Relaxed point defects in BaMg2N2 (P-3m1)

Each is one defect in a periodic cell, named by the atoms that it adds and removes. Nearby atoms may have rearranged, and its site needn't be the most stable one. Unless it was free, the lattice is the bulk crystal's, which may come from another functional.

One N vacancy (Ba12Mg24N23), relaxed in r2SCAN:
59
Lattice="7.3584 0 -6.7009 -3.6792 6.3725 -6.7009 0 0 20.1028" pbc="T T T"
Mg 3.668 4.252 -9.216
N 1.827 5.306 -8.691
Ba -0.013 6.365 -6.656
Ba 3.667 6.327 -6.602
N 5.505 1.065 -4.71
N -0.009 4.245 -4.723
N 3.671 4.273 -4.73
Mg 3.651 2.171 -4.193
Mg -1.866 5.262 -4.193
Mg 1.824 5.294 -4.16
Mg 5.358 0.989 -2.559
Mg 1.841 1.068 -2.529
Mg -0.006 4.247 -2.529
Mg 3.688 4.256 -2.516
N 0 2.124 -1.979
N 3.663 2.138 -1.989
N -1.844 5.289 -1.989
N 1.84 5.306 -1.983
Ba -1.833 3.175 -0.03
Ba 1.827 3.186 -0.03
Ba 0.014 6.365 0.045
Ba 5.486 3.219 0.099
N 1.844 1.048 1.991
N 5.52 1.064 1.973
N 3.705 4.243 1.971
N 0.01 4.259 1.991
Mg 0 2.124 2.501
Mg 3.684 2.142 2.522
Mg -1.857 5.306 2.522
Mg 1.894 5.312 2.508
Mg 1.984 0.96 4.142
Mg 0.017 4.424 4.142
Mg 5.517 1.05 4.17
Mg 3.682 4.237 4.185
N 3.689 2.115 4.71
N -1.837 5.324 4.71
N 1.86 5.317 4.712
Ba 1.885 3.198 6.8
N 1.837 1.062 8.674
N 5.526 1.056 8.679
N 0.001 4.246 8.674
N 3.661 4.229 8.672
Mg 0 2.124 9.246
Mg 3.701 2.118 9.242
Mg -1.846 5.332 9.242
Mg 1.853 5.298 9.223
Mg 1.851 1.066 10.871
Mg 5.523 1.057 10.873
Mg -0.009 4.256 10.871
N 0 2.124 11.416
N 3.683 2.127 11.419
N -1.844 5.312 11.419
Ba 0.006 0.017 13.379
Ba 3.679 0.016 13.447
Ba -1.828 3.172 13.379
Ba 1.822 3.184 13.379
N 1.841 1.072 15.38
Mg 0 2.124 15.926
Ba 0.006 0.012 20.073
